Relaxed structures from a DFT study of interstitial F in In3AlAs4 (P-43m)

They can include metastable forms and reference structures, such as a clean host or a free molecule. Learned potentials proposed many of the starting structures, and made any amorphous part.

A periodic cell (Al6As24FIn18, charge -1), relaxed in r2SCAN+rVV10:
49
Lattice="-5.9727 -5.9727 5.9727 -5.9727 5.9727 5.9727 -5.9727 0 -11.9455" pbc="T T T"
As -10.519 -1.422 -7.37
As -7.394 1.431 -7.422
Al -11.96 -5.92 -5.955
In -8.927 -3.019 -5.955
Al -11.961 0.004 -5.953
In -8.986 2.926 -5.98
Al -6.013 0.005 -5.94
As -4.531 1.428 -4.555
As -10.556 -4.497 -4.505
As -7.451 -1.391 -4.499
As -10.529 1.407 -4.518
In -3.002 -0.006 -2.984
In -5.963 2.927 -2.958
In -11.928 3.04 -3.02
In -11.904 -2.903 -2.901
In -9.041 -0.046 -2.894
As -13.41 1.481 -1.561
As -16.482 -1.396 -1.396
As -4.583 -1.41 -1.43
As -7.414 1.407 -1.406
As -10.532 4.584 -1.417
As -10.696 -1.258 -1.246
In -9.04 -2.909 -0.042
Al -5.979 0.01 0.038
In -8.936 3.033 -0.022
Al -12.262 0.306 0.318
As -7.406 -1.448 1.435
As -1.445 -1.398 1.412
F -13.314 1.359 1.372
As -7.386 4.566 1.439
As -13.424 -1.567 1.481
As -10.39 1.478 1.475
As -4.554 1.451 1.461
In -5.964 -2.969 3.003
In -14.909 0.023 2.955
In -8.912 -0.002 3.014
In -3.001 -0.002 3.001
In -11.966 2.962 2.952
In -5.972 3.02 3.02
As -7.418 -4.529 4.529
As -10.537 -1.409 4.54
As -13.412 1.472 4.571
As -7.398 1.456 4.576
In -8.98 -2.982 5.969
Al -11.97 0.044 5.973
In -8.986 3.021 5.964
As -7.405 -1.455 7.402
As -10.528 1.449 7.396
In -8.976 -0.008 8.915

A periodic cell (Al6As24FIn18, charge +1), relaxed in r2SCAN+rVV10:
49
Lattice="-5.9727 -5.9727 5.9727 -5.9727 5.9727 5.9727 -5.9727 0 -11.9455" pbc="T T T"
As -7.411 1.421 -7.432
In -8.78 -2.833 -6.075
Al -11.941 -0.005 -5.962
Al -5.933 0.056 -5.999
In -8.967 2.968 -5.976
F -11.281 -5.125 -5.102
As -4.542 1.48 -4.578
As -7.315 -1.35 -4.512
As -10.502 1.412 -4.548
As -9.998 -4.029 -4.049
In -3.044 -0.007 -3.054
In -5.936 -2.957 -2.96
In -14.922 -0.01 -2.985
In -8.931 0.039 -2.98
In -11.935 2.969 -3.024
In -11.99 -2.807 -2.803
As -4.527 -1.412 -1.417
As -13.342 1.411 -1.442
As -7.383 1.448 -1.425
As -10.534 4.538 -1.446
As -10.454 -1.32 -1.329
In -8.911 -2.951 0.034
Al -5.97 0.003 -0.005
In -8.969 2.979 -0.011
Al -11.932 0.06 0.077
As -13.369 -1.44 1.417
As -4.555 1.43 1.415
As -7.425 4.528 1.423
As -7.367 -1.409 1.457
As -10.495 1.459 1.477
In -11.93 -2.978 2.996
In -5.967 -3.005 2.988
In -8.945 -0.005 3.001
In -3.017 0.002 2.954
In -6.003 2.954 2.959
In -14.767 -0.077 3.143
As -7.474 -4.553 4.462
As -10.498 -1.431 4.55
As -4.55 -1.432 4.539
As -4.539 4.49 4.497
As -7.396 1.416 4.555
As -13.29 1.471 4.622
Al -6.224 5.735 5.752
In -8.962 -3.009 5.972
Al -11.92 -0.037 6.014
In -9.018 2.916 5.958
As -7.397 -1.446 7.398
As -10.529 1.392 7.435
As -7.491 4.454 7.405

A periodic cell (Al6As24FIn18, atomic moments summing to 0.5 μB), relaxed in r2SCAN+rVV10:
49
Lattice="-5.9727 -5.9727 5.9727 -5.9727 5.9727 5.9727 -5.9727 0 -11.9455" pbc="T T T"
As -7.402 1.429 -7.451
In -8.841 -2.854 -6.017
Al -11.942 0.001 -5.965
Al -5.904 0.094 -6.009
In -8.966 2.962 -5.988
F -11.302 -5.14 -5.142
As -7.293 -1.301 -4.568
As -10.503 1.414 -4.539
As -9.733 -3.798 -3.792
In -3.053 -0.032 -3.07
In -6.015 -2.952 -2.963
In -14.908 -0.038 -2.955
In -8.946 -0.012 -2.981
In -11.958 2.965 -3.012
In -11.957 -2.864 -2.884
As -10.534 4.539 -1.45
As -4.556 -1.421 -1.431
As -13.371 1.427 -1.409
As -7.396 1.436 -1.436
As -10.521 -1.307 -1.321
In -8.911 -2.94 -0.029
Al -5.963 0.015 -0.005
In -8.977 2.97 -0.019
Al -11.938 0.084 0.096
As -10.482 -4.471 1.386
As -13.382 -1.433 1.417
As -7.373 -1.409 1.433
As -4.533 1.418 1.418
As -7.416 4.511 1.414
As -10.51 1.482 1.502
In -11.943 -2.984 2.981
In -5.984 -3.011 2.977
In -8.959 -0.019 2.989
In -3 -0.032 2.963
In -5.998 2.936 2.951
In -14.814 -0.058 3.102
As -7.489 -4.576 4.438
As -4.566 -1.442 4.543
As -7.408 1.405 4.542
As -4.563 4.472 4.497
As -10.505 -1.446 4.552
As -13.272 1.413 4.648
Al -6.207 5.771 5.78
In -9.032 2.912 5.94
In -8.948 -3.023 5.954
Al -11.888 -0.036 6.042
As -7.394 -1.448 7.387
As -7.499 4.435 7.383
As -10.496 1.386 7.459

A periodic cell (Al6As24FIn18, charge +1), relaxed in r2SCAN+rVV10:
49
Lattice="-5.9727 -5.9727 5.9727 -5.9727 5.9727 5.9727 -5.9727 0 -11.9455" pbc="T T T"
As -7.436 1.411 -7.444
In -8.793 -2.842 -6.052
Al -5.952 0.054 -6.012
In -8.988 2.951 -5.984
F -11.327 -4.89 -5.319
As -10.533 1.404 -4.559
As -4.561 1.479 -4.601
As -7.32 -1.345 -4.521
As -10.023 -4.051 -4.048
In -3.079 -0.031 -3.089
In -5.96 -2.971 -2.972
In -8.963 0.021 -2.998
In -11.961 2.954 -3.017
In -5.977 2.977 -2.99
In -12.018 -2.825 -2.831
As -13.384 1.397 -1.451
As -4.546 -1.428 -1.43
As -7.407 1.429 -1.445
As -10.557 4.51 -1.435
As -10.484 -1.336 -1.346
In -8.928 -2.951 0.021
Al -5.983 -0.002 -0.021
In -8.975 2.958 -0.015
Al -11.956 0.049 0.055
As -13.382 -1.461 1.398
As -7.382 -1.411 1.442
As -4.572 1.424 1.407
As -7.432 4.526 1.4
As -10.52 1.447 1.462
In -6.016 2.96 2.948
In -5.994 -3.021 2.971
In -8.968 -0.011 2.985
In -3.046 -0.01 2.955
In -14.819 -0.128 3.105
As -7.52 -4.575 4.42
As -4.572 -1.461 4.536
As -10.52 -1.442 4.531
As -7.414 1.413 4.534
As -4.555 4.489 4.498
As -13.348 1.455 4.577
Al -6.229 5.762 5.736
In -8.981 -3.023 5.949
Al -11.944 -0.032 5.975
Al -5.99 -0.014 5.961
In -9.001 2.939 5.953
As -7.421 -1.455 7.376
As -10.543 1.403 7.399
As -7.471 4.484 7.407
In -8.984 -0.018 8.933

A periodic cell (Al6As24FIn18, charge +1), relaxed in r2SCAN+rVV10:
49
Lattice="-5.9727 -5.9727 5.9727 -5.9727 5.9727 5.9727 -5.9727 0 -11.9455" pbc="T T T"
As -7.372 1.415 -7.474
In -8.782 3.12 -6.112
In -8.947 -3.009 -6.04
Al -5.947 0.075 -5.958
F -11.466 1.061 -5.193
As -10.483 -4.559 -4.609
As -7.362 -1.453 -4.624
As -4.511 1.459 -4.541
As -10 1.893 -4.108
In -11.918 -3.008 -3.077
In -2.949 -0.014 -3.034
In -8.812 -0.141 -2.92
In -11.947 3.177 -2.853
As -10.524 -1.455 -1.482
As -4.508 -1.429 -1.477
As -13.364 1.426 -1.531
As -7.348 1.464 -1.458
As -10.439 4.671 -1.378
In -8.946 -3.015 -0.058
Al -11.9 0.061 -0.09
Al -5.952 -0.023 -0.047
In -8.902 3.022 -0.032
As -10.499 1.475 1.326
As -13.276 -1.354 1.388
As -7.399 -1.448 1.355
As -4.54 1.391 1.379
As -7.346 4.557 1.387
In -9.017 -0.032 2.836
In -5.968 -2.989 2.921
In -14.886 0.031 2.927
In -2.961 -0.016 2.908
In -11.897 2.993 2.937
In -5.943 2.963 2.921
In -11.897 -2.948 2.957
As -7.487 1.415 4.359
As -7.376 -4.552 4.488
As -10.49 -1.41 4.508
As -4.52 -1.438 4.475
As -13.34 1.448 4.479
Al -6.225 -0.181 5.698
In -8.987 -3.052 5.896
Al -11.927 0.02 5.915
In -8.94 2.952 5.907
As -7.453 -1.511 7.34
As -10.507 1.439 7.346
As -7.365 4.515 7.333
In -8.965 -0.013 8.867
As -10.507 -1.441 10.46
Al -11.924 -0.001 11.892

A periodic cell (Al6As24FIn18, atomic moments summing to 0.5 μB), relaxed in r2SCAN+rVV10:
49
Lattice="-5.9727 -5.9727 5.9727 -5.9727 5.9727 5.9727 -5.9727 0 -11.9455" pbc="T T T"
As -10.488 -1.44 -7.418
As -7.385 1.429 -7.432
In -8.933 -3.006 -6.001
Al -5.947 0.021 -6.014
In -8.974 2.939 -5.99
Al -11.925 -0.086 -5.918
As -10.488 -4.554 -4.563
As -7.398 -1.376 -4.621
As -4.489 1.427 -4.586
As -13.36 -1.483 -4.512
As -10.514 1.404 -4.537
In -5.886 -2.866 -3.122
In -11.899 -3.012 -2.986
In -8.919 0.012 -2.99
In -11.91 3.001 -2.994
In -3.066 0.052 -2.879
As -10.487 -1.433 -1.452
As -13.361 1.422 -1.472
As -7.356 1.463 -1.451
As -16.454 -1.409 -1.427
As -10.464 4.568 -1.445
As -4.613 -1.398 -1.345
In -8.908 -2.982 -0.043
Al -11.999 -0.072 -0.042
Al -17.905 0.002 -0.009
Al -6.025 0.017 0.049
In -9.021 2.896 -0.047
As -13.397 -1.481 1.4
As -7.427 -1.417 1.443
As -10.596 1.342 1.371
As -4.523 1.433 1.414
As -8.076 3.816 2.178
In -11.892 -2.97 2.937
In -5.953 -2.966 2.949
In -14.872 0.017 2.961
In -2.964 -0.01 2.963
In -8.941 0.055 2.96
In -5.873 2.878 3.11
As -13.326 1.596 4.356
As -7.364 -4.528 4.522
As -10.447 -1.425 4.481
As -7.364 1.337 4.63
Al -11.823 0.199 5.686
In -8.93 2.994 5.935
In -8.934 -2.982 5.955
F -13.087 -0.734 6.377
As -10.505 1.441 7.36
As -7.378 4.54 7.379
In -8.951 0.003 8.912

A periodic cell (Al12As48FIn36, charge -1), relaxed in r2SCAN+rVV10:
97
Lattice="5.9727 11.9455 5.9727 5.9727 5.9727 -11.9455 -5.9727 11.9455 -5.9727" pbc="T T T"
As 1.403 19.347 -16.489
In 2.977 11.953 -14.921
In -0.004 14.958 -14.903
As 1.408 16.533 -13.356
As 4.549 19.34 -13.354
As 4.532 25.324 -13.361
As 4.527 13.367 -13.343
In 2.966 14.952 -11.952
Al 5.96 5.979 -11.932
In 2.987 8.973 -11.92
Al 5.942 11.947 -11.909
Al -0.012 11.951 -11.935
Al -0.035 17.945 -11.942
Al 5.964 17.922 -11.933
In 2.985 20.892 -11.948
Al 5.953 23.888 -11.927
As 4.509 10.539 -10.468
As 1.442 13.367 -10.524
As 7.397 13.382 -10.508
As -1.45 16.516 -10.519
As 4.54 16.489 -10.511
As 1.42 19.346 -10.512
As 7.397 19.353 -10.511
As 4.522 22.46 -10.506
As 7.362 25.312 -10.491
In 5.959 8.955 -8.96
In 5.973 14.938 -8.953
In 0.011 14.954 -9.011
In 2.973 17.912 -8.954
In 5.967 20.912 -8.952
In 2.98 5.996 -8.948
In 0.034 9.038 -8.877
In 2.903 11.911 -8.88
In 8.953 17.931 -8.949
In 2.972 23.896 -8.947
As -1.467 13.412 -7.537
As 4.506 7.445 -7.38
As 7.4 10.514 -7.401
As 4.551 13.363 -7.418
As 1.418 16.485 -7.394
As 7.39 16.508 -7.384
As 4.538 19.345 -7.403
As 10.506 19.356 -7.388
As 1.411 22.465 -7.391
As 7.393 22.465 -7.388
As 4.532 25.326 -7.393
As 1.266 10.678 -7.24
In 2.974 2.994 -5.964
Al -0.012 5.981 -5.963
In 2.904 9.037 -6.011
Al 5.969 11.942 -5.972
In -2.957 14.9 -5.979
In 8.949 14.94 -5.962
In 3.04 14.956 -5.991
Al -0.01 17.929 -5.966
In 2.984 20.903 -5.973
Al 5.98 17.954 -5.948
Al -0.316 12.252 -5.659
As 1.442 7.396 -4.551
As 4.546 10.502 -4.555
F -1.365 13.301 -4.608
As -1.472 10.376 -4.504
As 1.564 13.414 -4.513
As 7.388 13.377 -4.539
As -1.425 16.51 -4.548
As 4.557 16.519 -4.539
As 10.503 16.497 -4.532
As 1.422 19.356 -4.539
As 7.386 19.391 -4.505
As 4.547 22.446 -4.547
In -0.004 3.009 -2.959
In 2.961 5.967 -2.962
In 0.009 8.905 -2.963
In 5.966 8.958 -2.99
In -2.959 11.94 -3.018
In 3.028 11.933 -2.968
In 0.006 14.898 -3.02
In 5.964 14.94 -2.98
In 2.97 17.914 -2.977
In -0.006 20.91 -2.971
In 2.96 23.879 -3.03
As 1.406 4.558 -1.383
As 4.536 7.409 -1.428
As 1.418 10.522 -1.433
As 4.543 13.388 -1.405
As 1.395 16.502 -1.42
As 7.392 16.5 -1.423
As 4.545 19.342 -1.444
As 1.426 22.468 -1.417
In 2.974 8.966 -0.001
Al 5.958 11.952 0.012
In 2.966 14.955 0.001
In 2.955 20.85 -0.007
As 4.533 10.519 1.439
As 7.369 13.389 1.429
As 4.536 16.497 1.439
In 2.988 5.973 2.984

A periodic cell (Al12As48FIn36, charge +1), relaxed in r2SCAN+rVV10:
97
Lattice="5.9727 11.9455 5.9727 5.9727 5.9727 -11.9455 -5.9727 11.9455 -5.9727" pbc="T T T"
F 0.667 18.762 -17.042
In 2.997 11.949 -14.917
As 1.417 16.494 -13.382
As 4.554 25.341 -13.361
As 4.62 19.413 -13.295
Al 0.012 11.96 -11.934
In 2.993 14.937 -11.948
Al 0.015 17.938 -11.938
Al 6.004 17.922 -11.909
In 3.004 20.932 -11.883
Al 5.975 23.9 -11.938
As 4.551 10.512 -10.524
As 1.442 13.387 -10.514
As 7.402 13.39 -10.513
As -1.417 16.505 -10.521
As 4.541 16.501 -10.52
As 1.431 19.359 -10.504
As 7.396 19.376 -10.511
As 4.565 22.493 -10.481
As 7.408 25.313 -10.507
In 2.987 11.951 -8.957
In 0.012 14.945 -8.967
In 5.953 14.934 -8.959
In 2.995 17.93 -8.953
In 8.912 17.897 -9.002
In 5.972 26.869 -8.976
In -0.001 8.977 -8.947
In 8.967 11.995 -8.947
In 5.985 20.922 -8.932
In 2.992 23.912 -8.934
In 5.927 9.152 -8.771
As 4.55 7.398 -7.412
As 1.431 10.529 -7.393
As -1.42 13.368 -7.414
As 4.537 13.377 -7.393
As 1.435 16.497 -7.403
As 7.382 16.487 -7.406
As 4.548 19.36 -7.395
As 1.433 22.471 -7.395
As 7.417 22.476 -7.377
As 4.557 25.337 -7.385
As 7.453 10.632 -7.283
Al 11.701 17.694 -6.185
In -2.817 15.098 -6.06
In 2.995 3.006 -5.972
Al 0.004 5.991 -5.955
In 2.987 8.962 -5.973
Al 0.014 11.962 -5.96
In 2.991 14.948 -5.97
In 8.885 14.88 -5.983
Al 5.963 17.917 -5.973
Al 0.047 17.961 -5.984
In 3.009 20.935 -5.97
In 8.95 20.885 -5.961
Al 5.945 11.996 -5.904
As -1.423 10.518 -4.553
As 1.466 19.364 -4.553
As 1.436 7.414 -4.537
As 4.532 10.516 -4.533
As 1.439 13.386 -4.539
As 7.369 13.389 -4.48
As 10.432 16.416 -4.547
As 4.543 16.5 -4.535
As -1.346 16.574 -4.495
As 7.378 19.353 -4.541
As 4.557 22.486 -4.532
As -4.038 13.89 -4.051
In 2.992 5.981 -2.992
In 0.009 8.963 -2.978
In 5.974 8.973 -2.977
In 2.989 11.955 -2.974
In 0.058 14.958 -2.969
In 3.004 17.941 -2.977
In 8.944 17.933 -3.004
In -0.005 20.882 -3.024
In 2.97 23.91 -3.005
In 5.966 14.975 -2.947
In -2.823 11.885 -2.83
As 1.432 22.43 -1.471
As 1.415 4.546 -1.437
As -1.416 7.403 -1.419
As 4.548 7.403 -1.43
As 1.426 10.529 -1.423
As 4.543 13.387 -1.419
As 1.457 16.52 -1.406
As 7.412 16.524 -1.406
As 4.554 19.367 -1.413
Al 0.015 5.982 0.016
In 2.989 8.961 -0.012
Al 5.967 11.945 -0.006
In 3 14.945 0.016
In 2.972 20.899 0.01
As 4.54 10.515 1.42
As 7.4 13.382 1.407
As 4.556 16.503 1.442
In 5.976 14.915 2.972
As 4.479 13.371 4.48

A periodic cell (Al12As48FIn36, atomic moments summing to 0.5 μB), relaxed in r2SCAN+rVV10:
97
Lattice="5.9727 11.9455 5.9727 5.9727 5.9727 -11.9455 -5.9727 11.9455 -5.9727" pbc="T T T"
F 0.64 18.745 -17.071
In 2.995 11.956 -14.918
As 1.417 16.504 -13.392
As 4.541 25.322 -13.374
As 4.65 19.373 -13.264
In 2.985 14.95 -11.955
Al 5.98 11.947 -11.936
Al 0.017 11.974 -11.935
Al 0.008 17.939 -11.949
Al 6.031 17.925 -11.884
In 2.995 20.936 -11.943
Al 5.974 23.904 -11.94
As 4.549 10.503 -10.526
As 1.445 13.395 -10.51
As -1.421 16.506 -10.521
As 4.55 16.496 -10.522
As 1.432 19.367 -10.526
As 7.415 19.382 -10.494
As 4.553 22.486 -10.501
As 7.406 25.32 -10.508
In -0.004 8.974 -8.952
In 2.99 11.943 -8.962
In 0.001 14.943 -8.962
In 5.949 14.918 -8.963
In 2.996 17.935 -8.975
In 8.916 17.89 -8.998
In 5.964 26.881 -8.98
In 5.98 20.93 -8.941
In 2.994 23.91 -8.944
In 5.961 9.101 -8.825
As 10.441 19.329 -7.474
As 4.546 7.403 -7.422
As 1.424 10.531 -7.396
As -1.437 13.378 -7.408
As 4.524 13.382 -7.388
As 1.438 16.51 -7.419
As 7.375 16.477 -7.412
As 4.545 19.363 -7.405
As 1.429 22.474 -7.404
As 7.412 22.481 -7.381
As 4.554 25.339 -7.39
As 7.399 10.653 -7.274
Al 11.716 17.72 -6.149
In 2.99 3.004 -5.972
In 2.985 8.962 -5.981
Al -0.001 11.965 -5.966
In 8.877 14.863 -5.99
In 2.973 14.953 -5.973
In -2.843 15.084 -6.012
Al 5.961 17.918 -5.981
Al 0.084 18 -5.998
In 8.955 20.884 -5.976
In 3.029 20.96 -5.978
Al 0 6.001 -5.949
Al 5.936 12.017 -5.887
As -1.439 10.529 -4.552
As 10.411 16.397 -4.559
As 1.497 19.391 -4.563
As 1.433 7.422 -4.529
As 4.517 10.528 -4.534
As 1.417 13.394 -4.539
As 7.359 13.401 -4.463
As 4.538 16.503 -4.541
As -1.304 16.623 -4.548
As 7.378 19.353 -4.547
As 4.565 22.506 -4.53
As -3.777 14.14 -3.806
In 2.985 5.975 -2.985
In -0.003 8.976 -2.982
In 5.971 8.981 -2.998
In 2.968 11.961 -2.976
In -0.001 14.961 -2.976
In -2.981 17.914 -2.982
In 2.995 17.938 -2.977
In 8.949 17.925 -3.01
In -0.01 20.868 -3.03
In 2.958 23.904 -2.99
In -2.855 11.93 -2.858
In 5.96 14.989 -2.937
As 1.407 22.417 -1.481
As 1.415 4.536 -1.432
As -1.42 7.412 -1.419
As 4.557 7.41 -1.446
As 1.427 10.524 -1.414
As 4.535 13.389 -1.422
As 1.439 16.513 -1.417
As 7.407 16.534 -1.399
As 4.546 19.367 -1.414
In 2.987 8.946 -0.015
Al 5.961 11.945 -0.008
In 2.994 14.954 0.011
In 2.963 20.912 0.001
As 1.431 7.399 1.433
As 4.535 10.506 1.412
As 7.394 13.38 1.408
As 4.554 16.506 1.442
In 5.965 14.911 2.981

A periodic cell (Al12As48FIn36, charge +1), relaxed in r2SCAN+rVV10:
97
Lattice="5.9727 11.9455 5.9727 5.9727 5.9727 -11.9455 -5.9727 11.9455 -5.9727" pbc="T T T"
F 0.639 18.988 -17.249
In 2.997 11.946 -14.915
In 3.117 17.809 -14.799
As 1.417 16.471 -13.363
Al 0.013 11.945 -11.934
Al 5.986 11.932 -11.929
In -2.975 14.941 -11.944
In 2.999 14.916 -11.93
Al 0.014 17.923 -11.927
In 2.997 20.923 -11.892
Al 5.979 23.885 -11.934
As 4.545 10.494 -10.523
As 1.434 13.374 -10.509
As -1.423 16.496 -10.51
As 4.539 16.501 -10.52
As 1.428 19.357 -10.509
As 7.366 19.376 -10.547
As 4.554 22.485 -10.486
As 7.406 25.309 -10.509
In 2.971 5.999 -8.966
In 2.989 11.94 -8.955
In -3.001 11.972 -8.968
In 0.012 14.934 -8.956
In 5.954 14.924 -8.96
In 2.997 17.931 -8.954
In 8.868 17.882 -9.043
In 5.976 26.856 -8.965
In -0.002 8.969 -8.944
In 8.97 12.004 -8.946
In 5.981 20.912 -8.939
In 2.986 23.911 -8.94
In 5.928 9.14 -8.766
As 10.405 19.314 -7.511
As 4.558 7.394 -7.398
As 1.434 10.521 -7.393
As -1.423 13.368 -7.391
As 4.543 13.369 -7.395
As 1.44 16.498 -7.407
As 7.382 16.478 -7.408
As 4.555 19.352 -7.392
As 1.434 22.466 -7.403
As 7.417 22.467 -7.386
As 4.557 25.324 -7.383
As 7.455 10.632 -7.292
Al 11.704 17.721 -6.202
Al 0.005 5.972 -5.953
In 2.989 8.956 -5.962
Al 0.016 11.95 -5.958
In 2.992 14.938 -5.976
In 8.923 14.907 -5.975
In -2.796 15.108 -6.021
Al 5.965 17.905 -5.969
Al 0.064 17.97 -5.985
In 3.021 20.938 -5.975
In 8.952 20.867 -5.977
Al 5.957 11.998 -5.904
As -1.419 10.498 -4.553
As 1.472 19.382 -4.557
As 1.435 7.401 -4.538
As 4.535 10.523 -4.532
As 1.435 13.384 -4.545
As 7.385 13.409 -4.495
As 4.538 16.493 -4.536
As 10.471 16.455 -4.529
As -1.325 16.601 -4.489
As 7.376 19.352 -4.545
As 4.554 22.489 -4.522
As -4.045 13.867 -4.045
In 2.986 5.967 -2.981
In 0.015 8.944 -2.972
In 5.969 8.966 -2.98
In 2.989 11.959 -2.975
In 0.053 14.95 -2.974
In 3 17.938 -2.982
In -0.004 20.886 -3.017
In 5.966 14.967 -2.947
As 1.438 22.434 -1.463
As 1.419 4.521 -1.426
As -1.413 7.393 -1.412
As 4.55 7.396 -1.43
As 1.425 10.529 -1.432
As -1.39 13.428 -1.39
As 4.55 13.379 -1.415
As 1.456 16.513 -1.414
As 7.417 16.517 -1.413
As -1.407 19.364 -1.407
As 4.558 19.351 -1.412
In 2.984 8.95 -0.018
Al 0.006 11.943 0.007
Al 5.97 11.932 -0.003
In 3.002 14.937 0.012
In 2.977 20.884 0.007
As 1.423 7.409 1.423
As 4.531 10.507 1.414
As 7.397 13.379 1.405
As 4.552 16.494 1.448
In 5.965 14.895 2.981

A periodic cell (Al12As48FIn36, charge +1), relaxed in r2SCAN+rVV10:
97
Lattice="5.9727 11.9455 5.9727 5.9727 5.9727 -11.9455 -5.9727 11.9455 -5.9727" pbc="T T T"
As 4.553 13.385 -13.362
As 1.44 16.49 -13.388
Al -0.26 17.73 -12.155
In 3.154 21.056 -12.023
In 2.993 8.965 -11.937
Al 0 11.94 -11.935
Al 5.971 11.951 -11.929
In 2.974 14.914 -11.938
F 0.486 18.957 -11.106
As 4.542 10.527 -10.504
As 1.43 13.364 -10.512
As -1.502 16.426 -10.515
As 4.555 16.47 -10.53
As 4.618 22.55 -10.471
As 1.921 19.833 -10.031
In 5.962 8.934 -8.975
In -0.008 14.909 -8.972
In 6.019 20.923 -8.952
In 2.995 23.954 -8.951
In 5.97 26.879 -8.973
In 0.004 8.967 -8.936
In 2.992 11.948 -8.941
In -2.989 11.964 -8.938
In 5.993 14.92 -8.949
In 8.957 17.933 -8.947
In 3.116 17.809 -8.833
As 4.439 7.377 -7.513
As 1.443 10.52 -7.384
As 7.389 10.502 -7.412
As -1.419 13.38 -7.383
As 4.561 13.369 -7.392
As 1.41 16.473 -7.403
As 7.396 16.506 -7.401
As 4.579 19.402 -7.365
As 10.518 19.353 -7.386
As 7.42 22.486 -7.391
As 4.562 25.34 -7.382
As 1.485 22.6 -7.28
In 2.981 8.922 -5.974
In -2.963 8.982 -5.974
Al 0.009 11.943 -5.963
Al 5.983 11.933 -5.962
In -2.977 14.946 -5.973
In 2.993 14.916 -5.968
In 8.955 14.926 -5.991
Al 0.014 17.928 -5.962
Al 5.971 17.917 -5.963
Al 11.941 17.91 -5.975
In 2.995 20.928 -5.924
As -4.549 13.384 -4.569
As 7.391 13.384 -4.553
As 4.528 16.5 -4.551
As 10.504 16.482 -4.56
As 7.363 19.376 -4.572
As 1.403 7.405 -4.546
As -1.426 10.537 -4.528
As 4.552 10.492 -4.55
As 1.436 13.372 -4.543
As -1.417 16.496 -4.542
As 1.426 19.361 -4.54
As 4.551 22.486 -4.512
In 8.871 17.885 -3.07
In -2.978 5.995 -2.983
In 2.977 5.993 -3.002
In -0.002 8.97 -2.975
In 2.995 11.942 -2.989
In -2.998 11.976 -3.001
In 0.022 14.939 -2.987
In 5.947 14.926 -2.994
In -2.98 17.918 -2.989
In 2.992 17.934 -2.984
In -0.005 20.913 -2.978
In -0.011 3.028 -2.939
In 5.946 9.156 -2.782
As 1.443 4.581 -1.411
As 4.563 7.397 -1.438
As 1.438 10.522 -1.427
As -1.409 13.365 -1.431
As 4.541 13.373 -1.421
As 1.435 16.507 -1.428
As 7.374 16.481 -1.444
As -1.425 19.344 -1.428
As 4.55 19.35 -1.419
As 1.43 22.466 -1.427
In 2.989 8.953 0.004
Al 0.019 11.947 0.012
In 2.988 14.942 -0.003
In 8.895 14.889 -0.011
Al 5.962 17.904 0.003
Al 0.047 17.965 -0.004
Al 5.945 12.001 0.078
As 1.433 7.402 1.43
As 4.527 10.518 1.443
As 1.433 13.385 1.426
As 4.535 16.494 1.44
As 1.455 19.383 1.428
As 7.369 13.405 1.489

A periodic cell (Al6As24FIn18, charge +1), relaxed in r2SCAN+rVV10:
49
Lattice="-5.9727 -5.9727 5.9727 -5.9727 5.9727 5.9727 -5.9727 0 -11.9455" pbc="T T T"
As -7.404 -1.419 -10.496
As -7.439 1.413 -7.407
In -9.005 -3.025 -5.996
Al -6.007 -0.008 -5.979
In -9.019 2.948 -5.995
As -10.556 -4.557 -4.56
As -7.433 -1.458 -4.571
As -10.563 1.411 -4.551
As -4.575 1.406 -4.551
In -12.007 -3.025 -3.027
In -9.017 -0.033 -3.02
In -3 0.02 -2.991
In -11.991 2.939 -2.988
In -6.013 2.946 -3.012
In -6.067 -2.834 -2.832
As -13.541 1.387 -1.562
As -10.562 -1.481 -1.475
As -4.541 -1.336 -1.356
As -7.451 1.398 -1.446
As -10.566 4.508 -1.425
Al -12.229 -0.189 -0.251
In -8.809 3.139 -0.071
In -9.015 -3.019 -0.013
Al -0.034 -0.003 -0.009
Al -6.006 0.051 0.047
F -11.33 1.125 0.54
As -13.443 -1.477 1.426
As -7.432 -1.46 1.397
As -7.336 4.634 1.443
As -4.564 1.441 1.46
As -10.066 1.897 1.898
In -5.996 -2.996 2.981
In -15.004 -0.03 2.957
In -3.018 -0.025 2.995
In -5.986 2.995 2.992
In -8.889 -0.146 3.091
As -7.423 -4.543 4.537
As -10.585 -1.464 4.541
As -4.58 -1.438 4.54
As -13.434 1.413 4.503
As -4.582 4.541 4.541
As -7.423 1.456 4.559
Al -11.948 0.063 5.933
In -8.998 -3.017 5.96
Al -6.007 -0.017 5.972
In -8.958 3.029 5.99
As -10.554 1.48 7.343
As -7.452 -1.449 7.373
In -9.09 -0.049 8.849
